Relaxed surfaces of V3CAs (Cmcm)

Miller indices refer to the conventional cell with roughly a = 3.1 Å, b = 10.1 Å, c = 7.7 Å. A slab's termination, or an adsorbate's site, needn't be the most stable one. Unless it was free, the lattice is the bulk crystal's, which may come from another functional.

A (130) slab (8 As, 8 C and 24 V atoms), relaxed in RPBE:
40
Lattice="6.9566 0 0 0 7.7163 0 0 0 22.5243" pbc="T T F"
As 2.006 5.787 7.107
C 4.875 0.05 7.735
C 4.875 3.809 7.735
As 0.88 1.929 7.805
V 6.838 4.302 7.782
V 4.524 5.787 7.764
V 6.838 7.273 7.782
V 2.922 0.414 8.162
V 2.922 3.444 8.162
V 5.322 1.929 8.259
V 2.32 5.787 9.665
As 6.771 5.787 9.67
V 4.714 4.253 9.892
V 4.714 7.321 9.892
C 2.692 3.872 10.151
C 2.692 7.703 10.151
V 0.706 0.422 10.331
V 0.706 3.436 10.331
V 3.09 1.929 10.434
As 5.66 1.929 10.647
As 4.609 5.787 11.877
V 0.224 5.787 12.091
V 2.607 4.28 12.194
V 2.607 7.295 12.194
C 0.621 0.014 12.374
C 0.621 3.844 12.374
V 5.556 0.395 12.632
V 5.556 3.463 12.632
V 0.993 1.929 12.859
As 3.499 1.929 12.854
V 4.948 5.787 14.265
V 0.391 4.273 14.362
V 0.391 7.302 14.362
V 3.432 0.444 14.742
V 3.432 3.415 14.742
As 2.433 5.787 14.719
V 5.746 1.929 14.76
C 5.394 3.908 14.789
C 5.394 7.667 14.789
As 1.307 1.929 15.417

A (130) slab with H added as an adsorbate (8 As, 8 C, 1 H and 24 V atoms), relaxed in RPBE with the first 20 atoms held:
41
Lattice="6.9566 0 0 0 7.7163 0 0 0 22.5243" pbc="T T F"
As 2.006 5.787 5.857
C 4.875 0.05 6.485
C 4.875 3.809 6.485
V 6.838 4.302 6.532
V 4.524 5.787 6.514
V 6.838 7.273 6.532
As 0.88 1.929 6.555
V 2.922 0.414 6.912
V 2.922 3.444 6.912
V 5.322 1.929 7.009
V 2.32 5.787 8.415
As 6.771 5.787 8.42
V 4.714 4.253 8.642
V 4.714 7.321 8.642
C 2.692 3.872 8.901
C 2.692 7.703 8.901
V 0.706 0.422 9.081
V 0.706 3.436 9.081
V 3.09 1.929 9.184
As 5.66 1.929 9.397
As 4.616 5.787 10.63
V 0.228 5.787 10.83
V 2.608 4.276 10.931
V 2.608 7.298 10.931
C 0.622 0.011 11.123
C 0.622 3.847 11.123
V 5.556 0.407 11.39
V 5.556 3.451 11.39
V 0.99 1.929 11.591
As 3.486 1.929 11.619
V 4.975 5.787 13.01
V 0.435 4.26 13.109
V 0.435 7.315 13.109
C 5.456 3.921 13.523
As 2.473 5.787 13.478
C 5.456 7.654 13.523
V 3.496 0.454 13.55
V 5.785 1.929 13.589
V 3.496 3.404 13.55
As 1.287 1.929 14.161
H 4.15 1.929 14.494

A (130) slab with H added as an adsorbate (8 As, 8 C, 1 H and 24 V atoms), relaxed in RPBE with the first 20 atoms held:
41
Lattice="6.9566 0 0 0 7.7163 0 0 0 22.5243" pbc="T T F"
As 2.006 5.787 5.857
C 4.875 0.05 6.485
C 4.875 3.809 6.485
V 6.838 4.302 6.532
V 4.524 5.787 6.514
V 6.838 7.273 6.532
As 0.88 1.929 6.555
V 2.922 0.414 6.912
V 2.922 3.444 6.912
V 5.322 1.929 7.009
V 2.32 5.787 8.415
As 6.771 5.787 8.42
V 4.714 4.253 8.642
V 4.714 7.321 8.642
C 2.692 3.872 8.901
C 2.692 7.703 8.901
V 0.706 0.422 9.081
V 0.706 3.436 9.081
V 3.09 1.929 9.184
As 5.66 1.929 9.397
As 4.611 5.787 10.657
V 0.213 5.787 10.83
V 2.601 4.282 10.944
V 2.601 7.293 10.944
C 0.618 0.003 11.143
C 0.618 3.855 11.143
V 5.564 0.399 11.372
V 5.564 3.459 11.372
V 0.991 1.929 11.59
As 3.497 1.929 11.589
V 0.406 4.306 13.14
V 5.041 5.787 13.067
V 0.406 7.268 13.14
As 2.505 5.787 13.446
C 5.377 0.004 13.501
V 3.426 0.437 13.469
V 5.804 1.929 13.507
V 3.426 3.421 13.469
C 5.377 3.854 13.501
H 6.685 5.787 13.992
As 1.326 1.929 14.17
